Relaxed surfaces of Gd2Ti2O7 (Fd-3m)

Miller indices refer to the conventional cell with roughly a = 10.2 Å. A slab's termination, or an adsorbate's site, needn't be the most stable one. Unless it was free, the lattice is the bulk crystal's, which may come from another functional.

A (211) slab (16 Gd, 56 O and 16 Ti atoms), relaxed in r2SCAN with the first 34 atoms held:
88
Lattice="7.1967 0 0 0 17.6283 0 0 0 23.69" pbc="T T F"
O 0.341 4.863 9.348
O 3.257 4.863 9.348
O 0.341 9.27 9.348
O 3.257 9.27 9.348
Ti 0 2.938 9.545
Ti 3.598 2.938 9.545
Gd 0 11.752 9.545
Gd 3.598 11.752 9.545
O 3.94 1.013 9.742
O 6.855 1.013 9.742
O 3.94 14.235 9.742
O 6.855 14.235 9.742
O 1.799 2.482 10.19
O 1.799 6.889 10.19
Gd 1.799 0 10.584
Ti 5.398 0 10.584
O 5.398 6.611 10.584
Ti 1.799 8.814 10.584
Gd 5.398 8.814 10.584
O 5.398 11.018 10.584
O 1.799 10.739 10.978
O 1.799 15.146 10.978
O 3.94 3.394 11.426
O 6.855 3.394 11.426
O 3.94 16.615 11.426
O 6.855 16.615 11.426
Gd 0 5.876 11.623
Gd 3.598 5.876 11.623
Ti 0 14.69 11.623
Ti 3.598 14.69 11.623
O 0.341 8.358 11.82
O 3.257 8.358 11.82
O 0.341 12.766 11.82
O 3.257 12.766 11.82
O 5.398 0.324 6.333
Gd 1.799 11.031 6.41
Ti 1.8 2.957 6.701
O 1.799 4.657 6.915
O 1.799 8.877 6.894
O 3.818 10.381 6.897
O 6.979 10.38 6.893
O 3.837 15.128 7.348
O 6.96 15.128 7.348
O 0.43 2.31 7.572
O 3.169 2.31 7.573
Ti 0.008 8.742 7.628
Ti 3.59 8.742 7.628
Gd 3.827 17.442 7.609
Gd 6.969 17.442 7.609
O 0.281 6.799 7.661
O 3.319 6.799 7.659
O 5.398 8.262 8.129
O 1.799 12.296 8.2
O 5.397 12.626 8.288
Ti 5.397 14.48 8.284
Ti 1.801 5.946 8.424
Gd 5.4 5.717 8.486
O 1.799 16.903 8.491
Gd 1.798 14.682 8.582
O 5.397 3.397 8.977
O 5.398 16.584 8.995
O 5.398 0.987 12.298
O 5.397 14.099 12.284
Gd 1.8 2.978 12.557
O 1.799 5.169 12.642
Gd 5.392 11.743 12.649
O 1.799 0.685 12.731
Ti 5.397 2.822 12.878
O 5.397 9.246 12.971
Ti 1.8 12.005 12.951
O 5.397 5.17 13.128
Ti 0.101 9.018 13.537
Ti 3.494 9.011 13.538
O 0.084 15.341 13.526
O 3.514 15.344 13.526
Gd 3.74 17.613 13.524
Gd 7.054 17.613 13.523
O 0.156 10.82 13.596
O 3.439 10.814 13.594
O 3.9 2.448 13.868
O 6.894 2.449 13.869
O 1.798 8.737 14.172
O 1.81 12.985 14.275
O 4.048 7.272 14.429
O 6.742 7.276 14.425
Gd 5.396 14.842 14.443
Ti 5.397 6.22 14.593
O 5.397 16.924 14.857

A (211) slab (16 Gd, 56 O and 16 Ti atoms), relaxed in r2SCAN with the first 27 atoms held:
88
Lattice="7.1967 0 0 0 17.6283 0 0 0 23.69" pbc="T T F"
O 5.397 16.924 6.333
Ti 5.397 6.22 6.597
Gd 5.396 14.842 6.747
O 4.048 7.272 6.761
O 6.742 7.276 6.765
O 1.81 12.985 6.915
O 1.798 8.737 7.018
O 3.9 2.448 7.322
O 6.894 2.449 7.321
O 0.156 10.82 7.594
O 3.439 10.814 7.597
Ti 0.101 9.018 7.654
Ti 3.494 9.011 7.652
O 0.084 15.341 7.664
O 3.514 15.344 7.664
Gd 3.74 17.613 7.667
Gd 7.054 17.613 7.667
O 5.397 5.17 8.062
O 5.397 9.246 8.219
Ti 1.8 12.005 8.239
Ti 5.397 2.822 8.312
O 1.799 0.685 8.459
O 1.799 5.169 8.548
Gd 5.392 11.743 8.541
Gd 1.8 2.978 8.633
O 5.398 0.987 8.892
O 5.397 14.099 8.906
O 3.221 8.348 9.391
O 0.376 8.351 9.392
O 0.361 12.796 9.355
O 3.238 12.794 9.357
Ti 0.035 14.693 9.517
Ti 3.564 14.693 9.518
Gd 0.092 5.832 9.735
Gd 3.507 5.831 9.737
O 3.971 3.464 9.77
O 6.824 3.465 9.769
O 3.934 16.676 9.814
O 6.862 16.677 9.814
O 1.799 15.189 10.133
O 1.799 10.738 10.238
O 5.398 11.075 10.517
Gd 5.397 8.814 10.571
Gd 1.799 0.074 10.651
Ti 1.799 9.018 10.665
Ti 5.398 17.584 10.67
O 5.398 6.533 10.759
O 1.799 2.48 10.935
O 1.799 6.954 11.166
O 3.909 14.267 11.372
O 6.886 14.267 11.371
O 3.967 1.06 11.455
O 6.828 1.061 11.456
Ti 3.664 2.989 11.546
Ti 7.131 2.99 11.545
Gd 3.62 11.975 11.543
Gd 7.177 11.976 11.54
O 0.158 9.468 11.788
O 3.44 9.468 11.788
O 0.381 4.836 11.894
O 3.218 4.836 11.894
O 5.398 3.425 12.194
O 5.398 16.598 12.25
Gd 1.797 14.731 12.642
O 1.799 16.929 12.732
Gd 5.397 5.747 12.814
Ti 1.799 5.993 12.847
O 5.397 8.179 12.942
O 5.398 12.68 12.869
Ti 5.397 14.56 12.908
O 1.799 12.303 12.976
Ti 3.655 8.696 13.521
Ti 7.139 8.696 13.521
O 3.182 2.29 13.65
O 0.244 6.788 13.644
O 3.354 6.789 13.644
Gd 3.818 17.545 13.602
Gd 6.977 17.546 13.603
O 0.417 2.289 13.651
O 1.799 8.943 13.673
O 3.837 15.137 13.813
O 6.959 15.137 13.813
O 1.799 4.675 14.318
Ti 1.8 2.965 14.477
O 3.799 10.002 14.727
O 6.996 10 14.729
Gd 1.798 10.871 14.702
O 5.397 0.307 14.894

A (211) slab with H2O added as an adsorbate (16 Gd, 2 H, 57 O and 16 Ti atoms), relaxed in r2SCAN with the first 27 atoms held:
91
Lattice="7.1967 0 0 0 17.6283 0 0 0 23.69" pbc="T T F"
O 5.398 0.324 6.333
Gd 1.799 11.031 6.41
Ti 1.8 2.957 6.701
O 1.799 4.657 6.915
O 1.799 8.877 6.894
O 3.818 10.381 6.897
O 6.979 10.38 6.893
O 3.837 15.128 7.348
O 6.96 15.128 7.348
O 0.43 2.31 7.572
O 3.169 2.31 7.573
Ti 0.008 8.742 7.628
Ti 3.59 8.742 7.628
Gd 3.827 17.442 7.609
Gd 6.969 17.442 7.609
O 0.281 6.799 7.661
O 3.319 6.799 7.659
O 5.398 8.262 8.129
O 1.799 12.296 8.2
O 5.397 12.626 8.288
Ti 5.397 14.48 8.284
Ti 1.801 5.946 8.424
Gd 5.4 5.717 8.486
O 1.799 16.903 8.491
Gd 1.798 14.682 8.582
O 5.397 3.397 8.977
O 5.398 16.584 8.995
O 0.361 4.788 9.329
O 3.238 4.788 9.329
O 0.29 9.293 9.373
O 3.309 9.292 9.374
Ti 3.66 2.922 9.615
Ti 7.133 2.922 9.614
Gd 3.625 11.889 9.608
Gd 7.171 11.889 9.608
O 3.957 1.015 9.741
O 6.839 1.015 9.741
O 3.904 14.174 9.816
O 6.89 14.174 9.817
O 1.8 6.864 10.107
O 1.8 2.442 10.277
O 5.399 6.542 10.437
Gd 1.8 0.078 10.542
Gd 5.398 8.762 10.562
Ti 1.8 8.912 10.601
Ti 5.398 17.546 10.558
O 5.398 11.009 10.693
O 1.799 10.65 10.961
O 1.799 15.117 11.074
O 3.975 3.387 11.423
O 6.82 3.387 11.423
Gd 0.09 5.75 11.436
Gd 3.509 5.75 11.434
O 3.94 16.648 11.401
O 6.855 16.648 11.402
Ti 0.05 14.571 11.717
Ti 3.546 14.572 11.715
O 0.332 8.224 11.787
O 3.267 8.224 11.787
O 0.388 12.729 11.896
O 3.209 12.73 11.894
O 5.399 1.023 12.318
O 5.396 14.024 12.347
Gd 1.8 2.954 12.631
O 1.8 5.107 12.606
O 1.799 0.676 12.768
Ti 5.398 2.846 12.843
Gd 5.399 11.569 12.773
O 5.397 5.204 12.936
O 5.398 9.181 12.956
Ti 1.801 11.859 13.104
Ti 0.092 8.828 13.522
Ti 3.506 8.828 13.522
O 0.097 15.316 13.536
O 3.499 15.319 13.534
Gd 3.746 17.577 13.486
Gd 7.051 17.573 13.486
O 0.184 10.694 13.604
O 3.417 10.694 13.603
O 3.914 2.565 13.925
O 6.881 2.57 13.928
O 1.8 8.633 14.118
O 1.803 12.877 14.393
Ti 5.398 6.102 14.5
O 4.039 7.202 14.474
O 6.756 7.204 14.474
Gd 5.394 14.808 14.457
O 5.396 16.897 14.828
H 4.642 3.705 15.244
H 6.152 3.702 15.237
O 5.399 4.265 15.573

A (211) slab with H2O added as an adsorbate (16 Gd, 2 H, 57 O and 16 Ti atoms), relaxed in r2SCAN with the first 27 atoms held:
91
Lattice="7.1967 0 0 0 17.6283 0 0 0 23.69" pbc="T T F"
O 5.397 16.924 6.333
Ti 5.397 6.22 6.597
Gd 5.396 14.842 6.747
O 4.048 7.272 6.761
O 6.742 7.276 6.765
O 1.81 12.985 6.915
O 1.798 8.737 7.018
O 3.9 2.448 7.322
O 6.894 2.449 7.321
O 0.156 10.82 7.594
O 3.439 10.814 7.597
Ti 0.101 9.018 7.654
Ti 3.494 9.011 7.652
O 0.084 15.341 7.664
O 3.514 15.344 7.664
Gd 3.74 17.613 7.667
Gd 7.054 17.613 7.667
O 5.397 5.17 8.062
O 5.397 9.246 8.219
Ti 1.8 12.005 8.239
Ti 5.397 2.822 8.312
O 1.799 0.685 8.459
O 1.799 5.169 8.548
Gd 5.392 11.743 8.541
Gd 1.8 2.978 8.633
O 5.398 0.987 8.892
O 5.397 14.099 8.906
O 0.356 8.31 9.351
O 3.24 8.308 9.351
O 0.365 12.78 9.361
O 3.234 12.778 9.366
Ti 0.035 14.655 9.516
Ti 3.571 14.653 9.522
O 3.981 3.46 9.774
O 6.816 3.459 9.773
Gd 0.088 5.797 9.759
Gd 3.509 5.797 9.759
O 3.939 16.681 9.822
O 6.862 16.685 9.819
O 1.8 15.198 10.106
O 1.797 10.652 10.381
Gd 5.396 8.797 10.456
O 5.392 11.029 10.545
Ti 1.798 8.897 10.612
Gd 1.795 0.13 10.656
Ti 5.399 17.568 10.656
O 1.8 2.497 10.936
O 5.397 6.582 10.866
O 1.798 6.852 11.041
O 3.914 14.297 11.378
O 6.873 14.299 11.37
O 3.974 1.075 11.468
O 6.829 1.073 11.469
Ti 3.677 2.992 11.56
Ti 7.125 2.988 11.558
Gd 3.653 11.93 11.72
Gd 7.129 11.941 11.709
O 0.18 9.103 11.784
O 3.414 9.11 11.788
O 0.368 4.819 11.904
O 3.233 4.822 11.906
O 5.398 3.458 12.231
O 5.407 16.623 12.28
Gd 1.801 14.803 12.456
O 1.806 17.009 12.734
Ti 1.793 6.019 12.807
O 1.789 12.571 12.783
Gd 5.389 5.747 12.866
O 5.393 12.808 12.915
Ti 5.394 14.637 12.934
O 0.274 6.912 13.46
O 3.311 6.915 13.463
Ti 0.026 8.883 13.591
Ti 3.558 8.886 13.598
Gd 3.821 17.598 13.613
Gd 6.987 17.581 13.626
O 0.418 2.335 13.66
O 3.184 2.34 13.66
O 5.39 8.507 13.843
O 3.633 10.751 13.823
O 7.134 10.752 13.807
O 3.818 15.178 13.868
O 6.985 15.164 13.881
O 1.796 4.754 14.335
O 1.785 9.055 14.447
Ti 1.799 3.036 14.469
Gd 1.78 11.417 14.663
O 5.402 0.358 14.909
H 0.973 14.35 15.055
H 2.573 14.351 15.076
O 1.772 13.849 15.379

A (211) slab with H2O added as an adsorbate (16 Gd, 2 H, 57 O and 16 Ti atoms), relaxed in r2SCAN with the first 27 atoms held:
91
Lattice="7.1967 0 0 0 17.6283 0 0 0 23.69" pbc="T T F"
O 5.397 16.924 6.333
Ti 5.397 6.22 6.597
Gd 5.396 14.842 6.747
O 4.048 7.272 6.761
O 6.742 7.276 6.765
O 1.81 12.985 6.915
O 1.798 8.737 7.018
O 3.9 2.448 7.322
O 6.894 2.449 7.321
O 0.156 10.82 7.594
O 3.439 10.814 7.597
Ti 0.101 9.018 7.654
Ti 3.494 9.011 7.652
O 0.084 15.341 7.664
O 3.514 15.344 7.664
Gd 3.74 17.613 7.667
Gd 7.054 17.613 7.667
O 5.397 5.17 8.062
O 5.397 9.246 8.219
Ti 1.8 12.005 8.239
Ti 5.397 2.822 8.312
O 1.799 0.685 8.459
O 1.799 5.169 8.548
Gd 5.392 11.743 8.541
Gd 1.8 2.978 8.633
O 5.398 0.987 8.892
O 5.397 14.099 8.906
O 0.379 8.371 9.396
O 3.201 8.386 9.4
O 0.372 12.794 9.367
O 3.23 12.788 9.367
Ti 0.036 14.679 9.537
Ti 3.575 14.693 9.512
Gd 0.083 5.989 9.59
O 6.844 3.421 9.682
O 4.009 3.466 9.773
Gd 3.484 5.864 9.751
O 3.986 16.651 9.84
O 6.878 16.709 9.86
O 1.807 15.179 10.106
Gd 5.361 8.811 10.486
O 1.785 10.728 10.455
O 5.392 11.108 10.502
Gd 1.763 0.052 10.629
O 5.388 6.543 10.745
Ti 5.406 17.57 10.751
O 1.816 2.514 10.937
Ti 1.8 8.998 10.968
O 1.829 6.937 11.177
Ti 7.191 3.047 11.383
O 3.908 14.25 11.395
O 6.871 14.268 11.372
O 3.926 1.044 11.455
Gd 3.603 11.924 11.527
Gd 7.167 11.959 11.542
O 6.901 1.094 11.643
Ti 3.739 2.982 11.572
O 0.314 4.933 11.646
O 3.615 9.432 11.808
O 7.124 9.436 11.787
O 3.272 4.826 11.892
O 5.499 3.409 12.159
O 5.352 16.656 12.339
Gd 1.865 14.669 12.645
O 1.815 16.843 12.644
Ti 1.742 5.741 12.822
Gd 5.46 5.67 12.761
O 5.382 12.68 12.922
Ti 5.351 14.55 12.925
O 1.796 12.289 13.003
O 5.347 8.004 13.097
O 1.765 9.03 13.159
Ti 3.583 8.475 13.534
Ti 7.101 8.552 13.494
Gd 3.619 0.101 13.621
O 3.5 2.461 13.558
O 0.297 6.712 13.642
O 3.171 6.654 13.74
Gd 7.094 17.399 13.726
O 3.83 15.136 13.842
O 6.963 15.149 13.829
O 1.316 4.15 13.854
Gd 1.784 10.759 14.645
O 1.536 1.077 14.692
Ti 2.165 2.792 14.698
O 7.131 9.711 14.847
O 3.577 9.612 14.899
O 5.363 0.411 15.043
H 5.352 1.057 15.752
O 2.843 3.25 16.353
H 2.942 4.144 16.689

A (211) slab with H2O added as an adsorbate (16 Gd, 2 H, 57 O and 16 Ti atoms), relaxed in r2SCAN with the first 27 atoms held:
91
Lattice="7.1967 0 0 0 17.6283 0 0 0 23.69" pbc="T T F"
O 5.397 16.924 6.333
Ti 5.397 6.22 6.597
Gd 5.396 14.842 6.747
O 4.048 7.272 6.761
O 6.742 7.276 6.765
O 1.81 12.985 6.915
O 1.798 8.737 7.018
O 3.9 2.448 7.322
O 6.894 2.449 7.321
O 0.156 10.82 7.594
O 3.439 10.814 7.597
Ti 0.101 9.018 7.654
Ti 3.494 9.011 7.652
O 0.084 15.341 7.664
O 3.514 15.344 7.664
Gd 3.74 17.613 7.667
Gd 7.054 17.613 7.667
O 5.397 5.17 8.062
O 5.397 9.246 8.219
Ti 1.8 12.005 8.239
Ti 5.397 2.822 8.312
O 1.799 0.685 8.459
O 1.799 5.169 8.548
Gd 5.392 11.743 8.541
Gd 1.8 2.978 8.633
O 5.398 0.987 8.892
O 5.397 14.099 8.906
O 0.394 8.417 9.403
O 3.204 8.412 9.402
O 0.365 12.793 9.363
O 3.234 12.792 9.366
Ti 0.032 14.69 9.512
Ti 3.566 14.692 9.515
Gd 0.049 5.805 9.646
Gd 3.552 5.803 9.647
O 6.845 3.482 9.75
O 3.948 3.48 9.75
O 3.944 16.664 9.823
O 6.853 16.666 9.822
O 1.799 15.171 10.1
O 1.798 10.79 10.428
Gd 5.397 8.81 10.484
O 5.398 11.115 10.507
Gd 1.8 0.051 10.601
Ti 5.399 17.543 10.721
O 5.398 6.513 10.763
O 1.797 2.457 10.903
Ti 1.796 9.1 10.91
O 1.797 6.977 11.083
O 3.909 14.283 11.389
O 6.885 14.282 11.387
O 3.945 1.038 11.471
O 6.848 1.038 11.475
Gd 3.638 11.994 11.549
Gd 7.157 11.995 11.545
Ti 3.645 2.927 11.576
Ti 7.154 2.927 11.571
O 3.63 9.47 11.782
O 7.163 9.468 11.784
O 0.404 4.854 11.868
O 3.195 4.856 11.868
O 5.397 3.435 12.11
O 5.397 16.652 12.326
Ti 1.798 5.987 12.567
Gd 1.797 14.709 12.645
O 1.8 16.881 12.617
Gd 5.394 5.666 12.792
O 5.398 12.72 12.923
Ti 5.396 14.613 12.932
O 1.798 12.309 13
O 5.396 8.029 13.057
O 1.797 9.018 13.149
O 0.392 2.496 13.498
O 3.206 2.491 13.494
Ti 3.644 8.545 13.496
Ti 7.149 8.539 13.499
O 0.35 6.699 13.668
O 3.246 6.705 13.663
Gd 3.653 17.591 13.682
Gd 7.143 17.586 13.686
O 3.833 15.205 13.832
O 6.966 15.206 13.831
Ti 1.798 2.442 14.604
Gd 1.794 10.779 14.63
O 3.627 9.698 14.849
O 7.164 9.686 14.856
O 5.397 0.457 15.04
O 1.799 0.668 14.987
H 5.394 1.035 15.805
O 1.811 3.681 15.971
H 1.713 4.627 16.074

A (211) slab with H2O added as an adsorbate (16 Gd, 2 H, 57 O and 16 Ti atoms), relaxed in r2SCAN with the first 27 atoms held:
91
Lattice="7.1967 0 0 0 17.6283 0 0 0 23.69" pbc="T T F"
O 5.398 0.324 6.333
Gd 1.799 11.031 6.41
Ti 1.8 2.957 6.701
O 1.799 4.657 6.915
O 1.799 8.877 6.894
O 3.818 10.381 6.897
O 6.979 10.38 6.893
O 3.837 15.128 7.348
O 6.96 15.128 7.348
O 0.43 2.31 7.572
O 3.169 2.31 7.573
Ti 0.008 8.742 7.628
Ti 3.59 8.742 7.628
Gd 3.827 17.442 7.609
Gd 6.969 17.442 7.609
O 0.281 6.799 7.661
O 3.319 6.799 7.659
O 5.398 8.262 8.129
O 1.799 12.296 8.2
O 5.397 12.626 8.288
Ti 5.397 14.48 8.284
Ti 1.801 5.946 8.424
Gd 5.4 5.717 8.486
O 1.799 16.903 8.491
Gd 1.798 14.682 8.582
O 5.397 3.397 8.977
O 5.398 16.584 8.995
O 0.358 4.793 9.338
O 3.239 4.795 9.333
O 0.289 9.302 9.374
O 3.304 9.274 9.377
Ti 3.666 2.924 9.625
Ti 7.137 2.926 9.638
Gd 7.163 11.828 9.599
O 3.961 1.015 9.746
Gd 3.64 11.919 9.651
O 6.845 1 9.764
O 3.896 14.181 9.797
O 6.877 14.175 9.773
O 1.799 6.861 10.124
O 1.797 2.448 10.273
Gd 1.8 0.058 10.548
O 5.393 6.534 10.469
Gd 5.383 8.78 10.583
Ti 1.806 8.926 10.589
Ti 5.397 17.56 10.567
O 5.4 11.002 10.713
O 1.81 10.673 10.938
O 1.775 15.157 10.992
O 3.979 3.399 11.423
O 6.813 3.402 11.426
Gd 0.091 5.742 11.447
Gd 3.499 5.737 11.441
O 3.918 16.656 11.39
Ti 7.179 14.588 11.55
O 6.82 16.609 11.481
Ti 3.521 14.659 11.708
O 0.314 8.239 11.777
O 3.266 8.252 11.799
O 0.38 12.771 11.84
O 3.246 12.776 11.927
O 5.392 1.019 12.283
O 5.406 14.241 12.259
Gd 1.799 2.929 12.625
O 1.796 5.099 12.616
O 1.789 0.658 12.737
Ti 5.383 2.838 12.9
Gd 5.377 11.579 12.93
Ti 1.789 11.925 13.019
O 5.381 5.074 13.078
O 5.387 9.203 13.083
Gd 7.031 0.038 13.536
Ti 0.11 8.846 13.503
Ti 3.462 8.857 13.535
O 0.286 10.664 13.476
O 3.371 15.312 13.509
Gd 3.744 17.614 13.487
O 3.308 10.69 13.563
O 0.276 15.249 13.666
O 3.878 2.439 13.87
O 6.906 2.421 13.871
H 0.959 14.628 14.015
O 1.785 8.564 14.177
O 1.667 12.972 14.315
O 6.742 7.161 14.429
Gd 5.292 14.754 14.443
Ti 5.387 6.112 14.545
O 4.045 7.186 14.458
O 5.395 16.916 14.788
O 5.846 12.637 14.927
H 6.782 12.453 15.103

A (211) slab (16 Gd, 56 O and 16 Ti atoms), relaxed in r2SCAN with the first 27 atoms held:
88
Lattice="7.1967 0 0 0 17.6283 0 0 0 23.69" pbc="T T F"
O 5.398 0.324 6.333
Gd 1.799 11.031 6.41
Ti 1.8 2.957 6.701
O 1.799 4.657 6.915
O 1.799 8.877 6.894
O 3.818 10.381 6.897
O 6.979 10.38 6.893
O 3.837 15.128 7.348
O 6.96 15.128 7.348
O 0.43 2.31 7.572
O 3.169 2.31 7.573
Ti 0.008 8.742 7.628
Ti 3.59 8.742 7.628
Gd 3.827 17.442 7.609
Gd 6.969 17.442 7.609
O 0.281 6.799 7.661
O 3.319 6.799 7.659
O 5.398 8.262 8.129
O 1.799 12.296 8.2
O 5.397 12.626 8.288
Ti 5.397 14.48 8.284
Ti 1.801 5.946 8.424
Gd 5.4 5.717 8.486
O 1.799 16.903 8.491
Gd 1.798 14.682 8.582
O 5.397 3.397 8.977
O 5.398 16.584 8.995
O 0.359 4.792 9.333
O 3.24 4.793 9.332
O 0.292 9.288 9.373
O 3.308 9.288 9.373
Ti 3.668 2.925 9.635
Ti 7.129 2.925 9.637
Gd 3.627 11.898 9.601
Gd 7.168 11.902 9.602
O 3.954 1.018 9.745
O 6.841 1.019 9.744
O 3.904 14.173 9.806
O 6.89 14.174 9.806
O 1.8 6.851 10.125
O 1.798 2.451 10.293
Gd 1.798 0.08 10.535
O 5.399 6.528 10.465
Gd 5.398 8.758 10.56
Ti 1.8 8.915 10.594
Ti 5.397 17.545 10.559
O 5.398 11.005 10.687
O 1.802 10.644 10.971
O 1.799 15.115 11.062
O 3.992 3.41 11.431
O 6.803 3.411 11.432
Gd 0.1 5.737 11.439
Gd 3.501 5.736 11.438
O 3.941 16.633 11.387
O 6.855 16.634 11.388
Ti 0.049 14.597 11.716
Ti 3.547 14.597 11.711
O 0.328 8.237 11.789
O 3.272 8.238 11.789
O 0.382 12.734 11.88
O 3.217 12.735 11.881
O 5.398 1.004 12.288
O 5.398 14.03 12.336
Gd 1.801 2.928 12.647
O 1.8 5.1 12.626
O 1.799 0.646 12.739
Gd 5.4 11.613 12.747
Ti 5.398 2.814 12.899
O 5.399 9.197 12.969
O 5.396 5.175 13.093
Ti 1.799 11.901 13.077
Ti 0.101 8.884 13.506
Ti 3.5 8.888 13.506
O 0.101 15.31 13.526
O 3.498 15.311 13.524
Gd 3.749 17.597 13.479
Gd 7.046 17.596 13.48
O 0.186 10.726 13.595
O 3.417 10.73 13.596
O 3.882 2.432 13.869
O 6.912 2.432 13.87
O 1.8 8.652 14.12
O 1.793 12.907 14.377
O 4.05 7.28 14.517
O 6.746 7.274 14.513
Gd 5.395 14.815 14.451
Ti 5.396 6.201 14.558
O 5.397 16.892 14.825

A (211) slab with NH3 added as an adsorbate (16 Gd, 3 H, 1 N, 56 O and 16 Ti atoms), relaxed in r2SCAN with the first 27 atoms held:
92
Lattice="7.1967 0 0 0 17.6283 0 0 0 23.69" pbc="T T F"
O 5.397 16.924 6.333
Ti 5.397 6.22 6.597
Gd 5.396 14.842 6.747
O 4.048 7.272 6.761
O 6.742 7.276 6.765
O 1.81 12.985 6.915
O 1.798 8.737 7.018
O 3.9 2.448 7.322
O 6.894 2.449 7.321
O 0.156 10.82 7.594
O 3.439 10.814 7.597
Ti 0.101 9.018 7.654
Ti 3.494 9.011 7.652
O 0.084 15.341 7.664
O 3.514 15.344 7.664
Gd 3.74 17.613 7.667
Gd 7.054 17.613 7.667
O 5.397 5.17 8.062
O 5.397 9.246 8.219
Ti 1.8 12.005 8.239
Ti 5.397 2.822 8.312
O 1.799 0.685 8.459
O 1.799 5.169 8.548
Gd 5.392 11.743 8.541
Gd 1.8 2.978 8.633
O 5.398 0.987 8.892
O 5.397 14.099 8.906
O 0.389 8.372 9.403
O 3.218 8.359 9.398
O 0.37 12.786 9.36
O 3.228 12.796 9.37
Ti 0.025 14.691 9.519
Ti 3.559 14.687 9.527
O 3.976 3.471 9.691
Gd 0.101 5.869 9.734
Gd 3.47 5.972 9.677
O 6.808 3.479 9.752
O 6.799 16.633 9.831
O 3.906 16.714 9.843
O 1.8 15.183 10.118
O 1.81 10.718 10.445
Gd 5.42 8.81 10.484
O 5.408 11.102 10.499
Gd 1.87 0.074 10.665
Ti 5.393 17.56 10.724
O 5.391 6.523 10.765
O 1.808 2.509 10.912
Ti 1.791 8.989 10.96
O 1.791 6.921 11.185
O 6.842 1.042 11.388
Ti 3.657 3.013 11.379
O 3.917 14.266 11.386
O 6.896 14.25 11.385
Ti 7.085 2.969 11.526
Gd 3.629 11.948 11.536
Gd 7.195 11.949 11.524
O 3.912 1.109 11.639
O 3.243 4.836 11.815
O 3.655 9.437 11.785
O 7.172 9.43 11.799
O 0.343 4.818 11.909
O 5.346 3.399 12.187
O 5.4 16.613 12.297
Gd 1.819 14.703 12.63
O 1.862 16.877 12.688
Gd 5.361 5.679 12.776
Ti 1.819 5.735 12.916
O 5.413 12.671 12.911
Ti 5.429 14.546 12.924
O 1.813 12.301 12.995
O 5.427 8.023 13.087
O 1.817 9.033 13.168
O 0.306 2.343 13.422
Ti 7.182 8.515 13.527
Ti 3.674 8.558 13.498
Gd 7.07 17.554 13.57
O 0.365 6.683 13.743
O 3.293 6.723 13.667
O 6.977 15.148 13.82
O 3.873 15.132 13.875
Gd 3.787 17.463 13.861
O 2.04 4.324 14.213
Gd 1.809 10.782 14.631
Ti 1.344 2.741 14.748
O 5.539 0.526 14.903
O 2.272 1.252 14.913
O 3.651 9.718 14.853
O 7.19 9.666 14.882
H 6.307 1.749 15.737
N 6.932 2.504 16.192
H 6.344 3.317 16.346
H 7.193 2.159 17.109

A (211) slab with NH3 added as an adsorbate (16 Gd, 3 H, 1 N, 56 O and 16 Ti atoms), relaxed in r2SCAN with the first 27 atoms held:
92
Lattice="7.1967 0 0 0 17.6283 0 0 0 23.69" pbc="T T F"
O 5.398 0.324 6.333
Gd 1.799 11.031 6.41
Ti 1.8 2.957 6.701
O 1.799 4.657 6.915
O 1.799 8.877 6.894
O 3.818 10.381 6.897
O 6.979 10.38 6.893
O 3.837 15.128 7.348
O 6.96 15.128 7.348
O 0.43 2.31 7.572
O 3.169 2.31 7.573
Ti 0.008 8.742 7.628
Ti 3.59 8.742 7.628
Gd 3.827 17.442 7.609
Gd 6.969 17.442 7.609
O 0.281 6.799 7.661
O 3.319 6.799 7.659
O 5.398 8.262 8.129
O 1.799 12.296 8.2
O 5.397 12.626 8.288
Ti 5.397 14.48 8.284
Ti 1.801 5.946 8.424
Gd 5.4 5.717 8.486
O 1.799 16.903 8.491
Gd 1.798 14.682 8.582
O 5.397 3.397 8.977
O 5.398 16.584 8.995
O 0.362 4.787 9.33
O 3.238 4.788 9.331
O 0.294 9.292 9.373
O 3.305 9.292 9.374
Ti 3.663 2.929 9.628
Ti 7.129 2.928 9.622
Gd 3.625 11.886 9.602
Gd 7.17 11.889 9.602
O 3.957 1.019 9.743
O 6.839 1.018 9.742
O 3.904 14.174 9.81
O 6.889 14.175 9.811
O 1.799 6.856 10.115
O 1.799 2.447 10.289
O 5.397 6.537 10.44
Gd 1.799 0.077 10.54
Gd 5.399 8.762 10.565
Ti 1.8 8.91 10.612
Ti 5.398 17.548 10.553
O 5.398 11.013 10.682
O 1.799 10.642 10.985
O 1.798 15.124 11.065
O 3.987 3.406 11.432
O 6.806 3.405 11.43
Gd 0.091 5.754 11.439
Gd 3.504 5.757 11.438
O 3.94 16.648 11.393
O 6.856 16.645 11.395
Ti 0.05 14.58 11.71
Ti 3.545 14.581 11.707
O 0.326 8.223 11.793
O 3.273 8.223 11.794
O 0.389 12.738 11.889
O 3.207 12.738 11.885
O 5.403 1.012 12.308
O 5.395 14.034 12.335
Gd 1.8 2.948 12.626
O 1.797 5.108 12.621
O 1.799 0.665 12.76
Gd 5.4 11.597 12.758
Ti 5.401 2.822 12.865
O 5.399 9.209 12.933
O 5.397 5.288 13.007
Ti 1.802 11.884 13.109
Ti 0.091 8.878 13.52
Ti 3.51 8.876 13.522
O 0.095 15.316 13.531
O 3.499 15.322 13.528
Gd 3.748 17.586 13.481
Gd 7.052 17.576 13.482
O 0.171 10.738 13.62
O 3.431 10.737 13.619
O 3.904 2.505 13.905
O 6.896 2.514 13.906
O 1.8 8.691 14.096
O 1.807 12.908 14.393
Gd 5.39 14.811 14.449
Ti 5.4 6.241 14.533
O 4.034 7.332 14.573
O 6.765 7.332 14.568
O 5.396 16.899 14.834
H 4.605 3.88 15.516
H 6.204 3.876 15.488
N 5.411 4.452 15.8
H 5.429 4.509 16.812
